Relaxed structures from a DFT study of these cases:
- an O vacancy with added H near the interface of amorphous HfO2 on amorphous In3GaZn2O8
- an O vacancy near the interface of amorphous HfO2 on amorphous In3GaZn2O8

They can include metastable forms and reference structures, such as a clean host or a free molecule. Learned potentials proposed many of the starting structures, and made any amorphous part.

A periodic cell (Ga10HHf40In30O159Zn20, charge +3), relaxed in r2SCAN:
260
Lattice="11 0 0 0 11 0 0 0 26.6804" pbc="T T T"
O 4.309 5.748 0.306
In 1.709 9.293 0.293
O 5.079 10.993 0.501
Ga 0.829 4.103 0.746
O 3.47 8.284 0.71
O 10.479 5.398 0.863
In 9.621 1.838 0.979
Zn 5.068 1.877 1.075
O 0.396 7.799 1.121
O 6.977 5.313 1.423
Zn 6.895 7.417 1.422
O 7.395 9.663 1.476
O 8.847 7.359 1.566
In 9.617 9.393 1.814
O 0.559 2.636 1.905
O 0.702 10.22 1.935
O 1.924 5.061 1.989
In 4.838 9.525 1.995
In 1.842 0.975 2.09
In 3.659 6.5 2.111
In 8.869 5.274 2.315
Zn 7.22 0.391 2.359
O 3.561 2.173 2.401
Ga 0.735 6.481 2.41
O 9.228 0.4 2.49
O 6.403 2.254 2.521
Zn 5.942 4.111 2.487
O 9.118 3.205 2.747
O 5.373 7.616 2.748
O 3.122 10.423 2.973
Zn 3.022 3.801 3.31
O 2.127 7.348 3.289
O 4.592 5.022 3.465
O 10.506 5.904 3.646
O 5.781 10.695 3.577
Zn 4.282 0.903 3.81
In 1.56 9.242 3.775
O 10.281 9.081 3.906
Zn 7.757 2.424 3.971
In 10.967 3.435 3.969
O 0.692 1.293 4.229
O 7.888 5.622 4.218
In 9.96 0.124 4.535
In 5.764 6.58 4.659
In 9.238 7.367 4.682
O 1.847 3.891 4.819
O 7.277 8.089 4.87
O 8.015 0.673 4.95
O 3.502 1.385 5.449
In 6.644 9.929 5.362
O 9.777 3.651 5.64
O 7.048 3.078 5.666
O 3.856 6.885 5.737
Ga 8.071 4.645 5.836
O 1.874 9.18 5.836
In 1.542 1.334 6.204
In 2.607 5.242 6.225
O 6.303 5.477 6.336
O 4.742 9.708 6.37
O 10.723 0.083 6.522
O 9.881 7.974 6.554
Ga 3.4 8.428 6.611
Ga 4.24 0.433 6.849
Zn 5.481 3.57 6.827
In 7.628 1.431 6.966
Zn 0.306 9.197 6.975
O 7.477 10.356 7.232
O 5.561 1.558 7.402
O 8.797 5.345 7.423
O 0.99 5.554 7.443
O 3.802 4.169 7.489
In 10.536 4.006 7.671
O 2.713 0.387 7.85
O 0.843 2.323 7.935
Ga 9.126 7.085 7.932
O 9.074 2.319 8.102
Zn 6.443 6.03 8.137
O 2.977 8.089 8.432
In 10.335 0.591 8.566
O 6.361 4.051 8.773
O 7.529 7.567 8.754
O 0.523 9.746 8.879
Zn 1.375 6.657 8.986
In 7.034 9.679 9.116
O 10.381 7.024 9.284
Zn 5.399 1.297 9.396
Zn 2.113 2.045 9.376
In 2.635 9.958 9.44
In 4.359 4.431 9.519
O 4.91 10.378 9.631
O 7.261 1.17 9.717
O 9.073 10.025 9.747
In 8.014 3.339 9.772
O 10.024 4.254 9.807
O 5.322 6.385 9.757
O 3.996 2.44 9.91
O 2.688 5.607 10.176
Ga 10.514 8.777 10.261
O 10.443 1.212 10.529
In 3.712 7.383 10.576
O 1.316 7.873 10.733
O 2.3 0.496 10.758
Ga 9.786 5.907 10.802
In 6.971 7.035 11.032
In 8.537 0.57 11.243
O 1.655 2.982 11.181
O 7.989 5.246 11.208
O 6.585 9.06 11.15
O 9.144 7.651 11.341
In 10.617 3.047 11.612
Ga 5.105 10.106 11.584
O 3.495 9.11 11.651
Zn 0.743 0.364 11.846
O 8.504 2.682 11.788
In 3.551 1.921 11.944
In 2.081 4.819 12.056
O 10.842 9.654 12.07
O 4.058 4.029 12.169
O 10.907 5.24 12.168
O 5.415 0.88 12.286
O 5.306 6.72 12.527
In 1.359 8.267 12.787
Zn 8.089 4.213 12.926
O 8.006 10.685 13.007
In 9.138 8.814 13.082
O 10.83 1.497 13.186
Ga 4.999 5.078 13.295
O 2.247 6.406 13.494
O 2.648 0.947 13.598
O 5.199 9.819 13.679
O 1.272 3.846 13.928
O 6.438 4.071 13.864
O 10.666 7.507 13.929
Zn 5.811 7.984 13.931
O 7.691 7.806 14.087
Hf 6.367 0.383 14.169
Zn 3.342 10.247 14.259
O 9.337 4.564 14.365
Hf 0.125 5.587 14.353
Zn 9.8 0.77 14.72
Hf 1.236 2.005 14.668
O 2.201 8.692 14.725
O 4.369 5.218 15.097
O 5.21 1.954 15.3
O 8.092 0.409 15.361
Zn 8.477 6.806 15.438
Hf 3.091 6.875 15.409
O 0.474 10.928 15.393
O 4.861 7.896 15.653
O 10.522 2.439 15.779
Hf 5.917 3.895 15.795
O 1.547 5.678 16.008
O 2.596 2.383 16.223
O 7.225 5.414 16.171
O 10.063 5.979 16.246
O 3.098 10.591 16.239
O 5.869 10.691 16.161
O 7.564 2.763 16.334
Hf 9.253 3.924 16.37
Hf 1.291 9.675 16.637
Hf 4.269 1.001 16.827
O 7.597 7.817 17.053
Hf 5.775 8.855 17.146
Hf 7.77 0.862 17.271
O 2.457 7.757 17.321
O 10.758 8.284 17.39
O 10.974 4.124 17.673
Hf 0.61 6.42 17.692
O 9.452 10.647 17.658
Hf 1.812 3.325 17.812
O 5.607 4.292 18.01
Hf 7.034 5.97 18.115
O 8.517 4.604 18.227
O 5.934 1.296 18.279
O 9.075 1.99 18.438
O 5.29 7.294 18.417
Hf 8.983 8.767 18.354
O 1.298 10.673 18.436
O 4.455 9.87 18.453
O 7.18 9.961 18.488
O 3.442 2.09 18.571
O 2.133 5.074 18.753
O 0.877 2.09 19.076
Hf 10.443 0.524 19.248
Hf 5.176 2.907 19.433
O 8.232 7.114 19.445
Hf 3.557 8.104 19.36
Hf 9.979 3.671 19.48
O 10.626 5.893 19.516
O 1.478 7.701 19.757
Hf 2.485 0.692 20.01
H 7.721 2.242 19.969
O 9.978 9.463 19.999
Hf 5.859 10.578 20.002
O 6.954 2.596 20.454
O 4.555 1.061 20.617
O 3.615 6.513 20.619
O 8.633 4.526 20.725
Hf 1.481 5.76 20.656
O 2.722 9.736 20.69
O 9.836 1.92 20.76
O 5.054 8.979 20.887
O 0.672 0.19 20.978
O 0.431 3.988 21.031
O 4.538 3.762 21.107
Hf 9.238 6.385 21.117
Hf 0.696 9.079 21.2
O 7.326 10.704 21.297
O 2.344 1.987 21.615
O 0.058 6.995 21.88
Hf 0.353 2.144 22.104
O 8.059 7.68 22.101
Hf 7.516 3.69 22.197
Hf 4.352 5.588 22.295
O 6.38 5.363 22.351
O 2.217 5.652 22.529
Hf 3.882 9.18 22.601
Hf 8.217 9.613 22.637
Hf 4.166 2.166 22.651
O 1.956 8.584 22.799
O 10.231 9.45 22.777
O 4.214 0.08 23.071
O 8.759 5.33 23.084
O 6.206 2.414 23.195
O 8.905 2.67 23.312
O 4.78 7.425 23.264
O 4.005 4.056 23.585
O 0.631 0.689 23.723
O 0.454 3.264 23.811
Hf 7.224 6.704 23.836
Hf 1.314 6.901 23.835
O 7.25 8.755 24.219
O 8.63 10.991 24.213
O 3.224 1.859 24.533
Hf 9.754 4.208 24.581
Hf 7.523 1.731 24.71
Hf 10.499 10.271 24.701
O 3.737 9.237 24.828
O 6.124 0.245 24.911
O 10.891 5.938 24.879
O 5.716 5.81 24.962
O 2.794 6.318 25.003
O 0.58 8.523 25.237
Hf 4.121 0.147 25.274
Hf 1.185 1.891 25.297
O 8.018 3.569 25.476
O 8.369 6.365 25.475
Hf 3.852 4.314 25.582
Hf 4.449 7.412 25.619
Hf 7.258 9.929 26.095
O 10.851 0.564 26.209
O 10.587 3.11 26.189
O 9.268 9.189 26.205
O 5.284 3.136 26.316
O 2.155 3.535 26.269
Zn 6.724 4.723 26.302
Hf 10.011 7.15 26.358
O 2.391 0.343 26.506
O 6.065 8.273 26.501
O 7.942 0.989 26.624

A periodic cell (Ga10HHf40In30O159Zn20, charge +3), relaxed in r2SCAN:
260
Lattice="11 0 0 0 11 0 0 0 26.6804" pbc="T T T"
O 4.314 5.754 0.322
In 1.705 9.278 0.298
O 5.07 10.992 0.512
Ga 0.823 4.092 0.745
O 3.466 8.276 0.72
O 10.481 5.391 0.879
In 9.616 1.833 0.971
Zn 5.062 1.871 1.079
O 0.389 7.791 1.125
O 6.973 5.303 1.423
Zn 6.892 7.405 1.425
O 7.402 9.657 1.478
O 8.842 7.348 1.579
In 9.616 9.385 1.814
O 0.552 2.625 1.903
O 0.7 10.211 1.938
O 1.921 5.049 1.994
In 4.838 9.515 1.994
In 1.841 0.967 2.078
In 3.651 6.498 2.123
Zn 7.219 0.389 2.345
In 8.862 5.266 2.32
O 3.553 2.168 2.401
Ga 0.726 6.468 2.409
O 9.228 0.397 2.487
O 6.394 2.248 2.526
Zn 5.927 4.105 2.477
O 9.113 3.199 2.747
O 5.372 7.609 2.757
O 3.121 10.416 2.974
Zn 3.013 3.793 3.314
O 2.114 7.337 3.299
O 4.584 5.014 3.471
O 5.782 10.689 3.572
O 10.503 5.89 3.654
Zn 4.284 0.898 3.801
In 1.557 9.237 3.772
O 10.279 9.077 3.908
Zn 7.75 2.417 3.964
In 10.96 3.432 3.964
O 0.689 1.294 4.226
O 7.883 5.62 4.22
In 9.961 0.123 4.529
In 5.764 6.573 4.659
In 9.236 7.363 4.678
O 1.841 3.872 4.831
O 8.015 0.669 4.946
O 7.275 8.079 4.889
O 3.506 1.391 5.441
In 6.644 9.926 5.357
O 9.77 3.645 5.64
O 7.043 3.074 5.66
O 3.856 6.882 5.74
Ga 8.066 4.64 5.832
O 1.874 9.178 5.834
In 1.543 1.357 6.191
In 2.606 5.239 6.221
O 6.295 5.466 6.337
O 4.742 9.71 6.37
O 10.724 0.088 6.519
O 9.88 7.976 6.55
Ga 3.401 8.43 6.602
Ga 4.24 0.437 6.838
Zn 5.475 3.564 6.822
In 7.631 1.431 6.953
Zn 0.304 9.203 6.968
O 7.481 10.356 7.227
O 5.565 1.554 7.401
O 8.788 5.347 7.421
O 0.983 5.556 7.431
O 3.795 4.161 7.487
In 10.529 4.008 7.664
O 2.713 0.406 7.842
O 0.838 2.328 7.933
Ga 9.114 7.09 7.922
O 9.068 2.316 8.104
Zn 6.445 6.024 8.133
O 2.976 8.099 8.428
In 10.336 0.591 8.561
O 6.359 4.045 8.773
O 7.521 7.573 8.751
O 0.527 9.747 8.876
Zn 1.355 6.651 8.975
In 7.036 9.693 9.112
O 10.366 7.024 9.276
Zn 5.402 1.295 9.39
Zn 2.117 2.054 9.364
In 2.636 9.98 9.424
In 4.359 4.429 9.516
O 4.901 10.378 9.629
O 7.261 1.153 9.725
O 9.078 10.021 9.748
In 8.012 3.331 9.769
O 10.026 4.252 9.802
O 5.322 6.383 9.753
O 4 2.438 9.905
O 2.682 5.61 10.153
Ga 10.516 8.774 10.257
O 10.441 1.202 10.529
In 3.7 7.399 10.52
O 1.294 7.852 10.725
O 2.3 0.505 10.757
Ga 9.784 5.909 10.792
In 6.975 7.052 11.014
O 6.593 9.08 11.146
O 1.659 2.992 11.168
O 7.987 5.253 11.189
In 8.538 0.557 11.251
O 9.145 7.652 11.346
In 10.622 3.04 11.594
O 3.48 9.105 11.63
Ga 5.096 10.103 11.582
Zn 0.746 0.364 11.846
O 8.507 2.679 11.785
In 3.556 1.927 11.935
In 2.066 4.837 12.033
O 4.051 4.047 12.138
O 10.853 9.652 12.074
O 10.888 5.232 12.172
O 5.42 0.882 12.284
O 5.327 6.757 12.515
In 1.379 8.272 12.771
Zn 8.135 4.235 12.9
O 8.033 10.683 13.034
In 9.158 8.805 13.092
O 10.847 1.507 13.185
Ga 4.972 5.125 13.244
O 2.27 6.42 13.47
O 2.666 0.962 13.599
O 5.195 9.818 13.659
O 6.439 4.103 13.782
O 1.288 3.866 13.912
O 10.685 7.499 13.931
Zn 5.827 7.996 13.941
O 7.705 7.815 14.106
Hf 6.371 0.383 14.163
Zn 3.356 10.266 14.271
O 9.306 4.585 14.394
Hf 0.118 5.581 14.36
Zn 9.811 0.786 14.725
Hf 1.255 2.03 14.66
O 2.209 8.711 14.717
O 4.368 5.231 15.064
O 5.229 1.968 15.259
O 8.085 0.508 15.376
Zn 8.473 6.767 15.428
Hf 3.086 6.901 15.391
O 0.478 10.949 15.404
Hf 5.942 3.919 15.658
O 4.864 7.902 15.656
O 10.558 2.484 15.755
O 1.538 5.712 15.987
O 5.858 10.682 16.129
O 2.618 2.425 16.216
O 7.166 5.445 16.193
O 10.054 5.962 16.274
O 3.106 10.614 16.251
O 7.525 2.829 16.373
Hf 9.276 3.914 16.416
Hf 1.305 9.682 16.634
Hf 4.277 1.044 16.815
O 7.612 7.84 17.056
Hf 5.77 8.884 17.142
Hf 7.785 0.925 17.297
O 2.475 7.759 17.317
O 10.775 8.284 17.374
O 10.996 4.134 17.713
Hf 0.627 6.42 17.703
O 9.447 10.661 17.656
Hf 1.824 3.294 17.843
O 5.408 4.436 18.102
Hf 7.094 6.074 18.133
O 5.925 1.321 18.231
O 8.475 4.614 18.248
H 4.632 5.021 18.204
O 9.213 2.043 18.288
Hf 9.017 8.794 18.341
O 5.302 7.263 18.407
O 1.3 10.643 18.439
O 4.471 9.845 18.463
O 7.183 9.977 18.488
O 3.439 2.034 18.568
O 2.204 5.068 18.725
O 0.917 2.047 19.096
Hf 10.461 0.532 19.234
O 8.273 7.151 19.446
Hf 3.555 8.103 19.376
Hf 9.928 3.655 19.497
O 10.651 5.896 19.522
Hf 5.232 2.811 19.599
O 1.494 7.684 19.751
Hf 2.489 0.681 20.004
O 9.996 9.454 19.989
Hf 5.888 10.549 20.017
O 6.929 2.72 20.454
O 4.588 1.05 20.632
O 3.631 6.503 20.618
O 9.842 1.904 20.724
Hf 1.5 5.728 20.656
O 2.733 9.72 20.688
O 8.681 4.566 20.76
O 5.066 8.964 20.894
O 0.67 0.169 20.975
O 0.462 3.956 21.004
O 4.37 3.759 21.126
Hf 9.267 6.405 21.142
Hf 0.706 9.07 21.201
O 7.325 10.686 21.328
O 2.342 1.931 21.635
O 0.085 6.986 21.889
Hf 0.347 2.119 22.092
Hf 7.497 3.621 22.131
O 8.031 7.668 22.091
O 6.367 5.312 22.34
Hf 4.347 5.565 22.311
O 2.216 5.645 22.535
Hf 3.887 9.168 22.614
Hf 4.141 2.167 22.695
Hf 8.214 9.588 22.658
O 1.962 8.58 22.803
O 10.229 9.427 22.778
O 4.21 0.068 23.082
O 8.776 5.352 23.095
O 6.186 2.39 23.213
O 8.908 2.635 23.291
O 4.784 7.415 23.271
O 4.003 4.049 23.624
O 0.626 0.673 23.723
O 0.455 3.247 23.798
Hf 7.226 6.664 23.827
Hf 1.315 6.894 23.846
O 7.259 8.718 24.237
O 8.628 10.963 24.228
O 3.214 1.84 24.553
Hf 9.746 4.192 24.551
Hf 7.522 1.716 24.698
Hf 10.505 10.256 24.703
O 3.735 9.224 24.836
O 6.124 0.221 24.918
O 10.892 5.923 24.884
O 5.714 5.8 24.969
O 2.795 6.313 25.016
O 0.584 8.511 25.238
Hf 4.12 0.129 25.286
Hf 1.175 1.885 25.295
O 8.022 3.55 25.463
O 8.357 6.346 25.495
Hf 3.851 4.318 25.614
Hf 4.456 7.404 25.624
Hf 7.268 9.915 26.096
O 10.844 0.557 26.207
O 10.585 3.109 26.182
O 9.276 9.172 26.212
O 5.285 3.141 26.337
O 2.153 3.522 26.276
Zn 6.743 4.714 26.297
Hf 10.004 7.129 26.36
O 2.383 0.327 26.512
O 6.054 8.278 26.521
O 7.936 0.982 26.625

A periodic cell (Ga10HHf40In30O159Zn20, charge +3), relaxed in r2SCAN:
260
Lattice="11 0 0 0 11 0 0 0 26.6804" pbc="T T T"
O 4.139 5.794 0.248
In 1.695 9.295 0.282
O 5.066 10.991 0.538
Ga 0.822 4.097 0.731
O 3.47 8.307 0.726
O 10.467 5.389 0.868
In 9.62 1.838 0.968
Zn 5.061 1.867 1.106
O 0.408 7.778 1.1
O 6.951 5.337 1.41
Zn 6.904 7.455 1.428
O 7.382 9.642 1.468
O 8.854 7.357 1.574
In 9.625 9.387 1.815
O 0.553 2.625 1.888
O 0.702 10.204 1.938
O 1.908 5.045 1.996
In 4.816 9.535 2.038
In 1.834 0.968 2.098
In 3.642 6.495 2.126
In 8.851 5.272 2.314
Zn 7.221 0.376 2.36
O 3.553 2.166 2.418
Ga 0.72 6.468 2.403
O 9.224 0.392 2.482
O 6.407 2.245 2.532
Zn 5.944 4.098 2.458
O 9.114 3.204 2.74
O 5.363 7.613 2.736
O 3.11 10.425 3.009
Zn 3.016 3.798 3.315
O 2.11 7.339 3.29
O 4.594 5.016 3.441
O 10.494 5.898 3.646
O 5.78 10.7 3.589
Zn 4.278 0.909 3.833
In 1.548 9.231 3.786
O 10.278 9.077 3.909
Zn 7.76 2.421 3.975
In 10.966 3.438 3.964
O 0.69 1.294 4.225
O 7.877 5.613 4.216
In 9.959 0.123 4.534
In 5.766 6.568 4.656
In 9.234 7.361 4.683
O 1.844 3.891 4.822
O 7.272 8.088 4.846
O 8.016 0.668 4.95
In 6.646 9.923 5.372
O 3.502 1.387 5.471
O 9.774 3.644 5.634
O 7.047 3.072 5.67
O 3.855 6.879 5.723
Ga 8.069 4.639 5.838
O 1.873 9.168 5.842
In 1.54 1.321 6.207
In 2.61 5.236 6.233
O 6.305 5.475 6.339
O 4.742 9.701 6.372
O 10.724 0.075 6.519
O 9.877 7.969 6.553
Ga 3.402 8.418 6.614
Zn 5.484 3.56 6.838
Ga 4.239 0.422 6.867
In 7.632 1.425 6.969
Zn 0.306 9.189 6.98
O 7.488 10.348 7.233
O 5.567 1.546 7.405
O 8.802 5.338 7.421
O 0.992 5.55 7.446
O 3.809 4.17 7.497
In 10.54 3.999 7.67
O 2.709 0.369 7.862
O 0.846 2.315 7.933
Ga 9.133 7.076 7.935
O 9.081 2.311 8.1
Zn 6.448 6.021 8.143
O 2.982 8.075 8.431
In 10.338 0.583 8.569
O 6.366 4.041 8.774
O 7.536 7.559 8.755
O 0.523 9.739 8.879
Zn 1.393 6.662 8.985
In 7.041 9.669 9.118
O 10.392 7.016 9.283
Zn 5.412 1.289 9.401
Zn 2.119 2.026 9.371
In 4.365 4.422 9.532
In 2.638 9.934 9.457
O 4.928 10.37 9.628
O 7.274 1.166 9.721
O 9.077 10.02 9.749
In 8.02 3.329 9.777
O 10.028 4.244 9.805
O 5.334 6.375 9.765
O 4.003 2.427 9.903
O 2.694 5.611 10.178
Ga 10.516 8.77 10.262
O 10.447 1.201 10.533
In 3.735 7.367 10.613
O 1.323 7.884 10.734
O 2.303 0.487 10.759
Ga 9.791 5.897 10.797
In 6.982 7.031 11.041
O 1.661 2.975 11.169
O 7.995 5.24 11.209
O 6.602 9.057 11.155
In 8.543 0.56 11.253
O 9.154 7.644 11.339
In 10.625 3.036 11.613
O 3.508 9.116 11.64
Ga 5.122 10.103 11.586
O 8.513 2.674 11.791
Zn 0.748 0.354 11.85
In 3.56 1.913 11.937
In 2.082 4.81 12.048
O 4.069 4.03 12.141
O 10.837 9.648 12.076
O 10.907 5.229 12.165
O 5.428 0.876 12.286
O 5.286 6.735 12.517
In 1.346 8.256 12.79
Zn 8.106 4.207 12.931
O 8.017 10.678 13.023
In 9.136 8.802 13.085
O 10.839 1.49 13.191
Ga 4.998 5.083 13.276
O 2.24 6.398 13.486
O 2.668 0.941 13.593
O 5.214 9.815 13.682
O 6.443 4.088 13.843
O 1.29 3.835 13.903
O 10.66 7.487 13.937
Zn 5.808 7.976 13.951
O 7.687 7.764 14.059
Hf 6.373 0.385 14.177
Zn 3.355 10.241 14.254
O 9.35 4.529 14.377
Hf 0.125 5.56 14.351
Zn 9.819 0.768 14.736
Hf 1.257 2.002 14.662
O 2.209 8.692 14.704
O 4.37 5.223 15.074
O 5.223 1.96 15.289
O 8.101 0.433 15.373
Zn 8.483 6.808 15.439
Hf 3.081 6.868 15.402
O 0.483 10.924 15.399
O 4.852 7.896 15.671
O 10.579 2.466 15.783
Hf 5.922 3.909 15.775
O 1.55 5.635 16.003
O 2.616 2.397 16.211
O 7.233 5.425 16.161
O 10.063 5.967 16.249
O 3.106 10.59 16.238
O 5.868 10.695 16.162
O 7.566 2.78 16.332
Hf 9.273 3.908 16.401
Hf 1.307 9.652 16.636
Hf 4.261 1.019 16.818
O 7.572 7.837 17.045
Hf 5.753 8.879 17.16
Hf 7.791 0.895 17.281
O 2.406 7.747 17.266
O 10.736 8.283 17.375
O 10.982 4.149 17.722
Hf 0.611 6.43 17.672
O 9.444 10.643 17.663
Hf 1.817 3.331 17.803
O 5.585 4.329 17.947
Hf 7.014 5.978 18.097
O 8.488 4.612 18.249
O 5.938 1.326 18.271
O 9.198 2.027 18.3
Hf 8.974 8.77 18.349
O 5.272 7.309 18.447
O 1.309 10.628 18.443
O 4.448 9.9 18.483
O 7.177 9.983 18.496
O 3.441 2.069 18.558
O 2.179 5.08 18.77
O 0.925 2.053 19.052
Hf 10.469 0.533 19.212
Hf 5.254 2.936 19.389
O 8.211 7.121 19.429
Hf 9.914 3.649 19.487
O 10.634 5.949 19.515
Hf 3.614 8.128 19.45
O 1.518 7.725 19.753
Hf 2.506 0.696 19.979
O 9.98 9.439 20.003
Hf 5.888 10.631 20.012
O 6.783 2.908 20.505
O 4.575 1.099 20.642
Hf 1.469 5.769 20.62
O 9.838 1.897 20.715
O 2.744 9.762 20.725
O 8.705 4.567 20.795
O 3.625 6.667 20.849
H 3.2 3.586 20.932
O 5.082 9.029 20.899
O 0.684 0.196 20.961
O 4.143 3.821 21.004
O 0.46 3.95 20.96
Hf 9.23 6.433 21.091
Hf 0.72 9.099 21.18
O 7.328 10.752 21.327
O 2.354 1.982 21.617
O 0.058 7.004 21.894
Hf 0.342 2.139 22.069
O 8.011 7.698 22.073
Hf 7.449 3.724 22.171
O 6.228 5.342 22.333
O 2.097 5.514 22.493
Hf 4.235 5.745 22.606
Hf 3.9 9.188 22.609
Hf 8.256 9.621 22.61
Hf 4.188 2.091 22.695
O 1.983 8.544 22.783
O 10.264 9.449 22.764
O 4.231 0.059 23.106
O 8.686 5.38 23.119
O 6.191 2.394 23.22
O 8.893 2.677 23.281
O 4.981 7.572 23.344
O 4.025 3.977 23.581
O 0.66 0.677 23.715
O 0.441 3.246 23.786
Hf 7.181 6.737 23.818
Hf 1.259 6.87 23.753
O 8.667 0.001 24.199
O 7.377 8.771 24.234
Hf 9.735 4.188 24.539
O 3.249 1.828 24.568
O 2.999 6.315 24.622
Hf 7.541 1.718 24.684
Hf 10.525 10.262 24.689
O 6.134 0.224 24.929
O 5.673 5.767 24.948
O 10.901 5.913 24.889
O 3.672 9.24 24.864
O 0.591 8.49 25.213
Hf 4.126 0.121 25.33
Hf 1.181 1.895 25.284
O 8.03 3.541 25.48
O 8.325 6.375 25.503
Hf 3.893 4.275 25.577
Hf 4.443 7.445 25.661
Hf 7.306 9.925 26.081
O 10.865 0.562 26.194
O 10.584 3.11 26.168
O 2.146 3.567 26.23
O 9.309 9.196 26.227
Zn 6.8 4.773 26.269
O 5.297 3.161 26.387
Hf 9.999 7.131 26.353
O 6.102 8.25 26.437
O 2.39 0.351 26.541
O 7.959 0.972 26.612
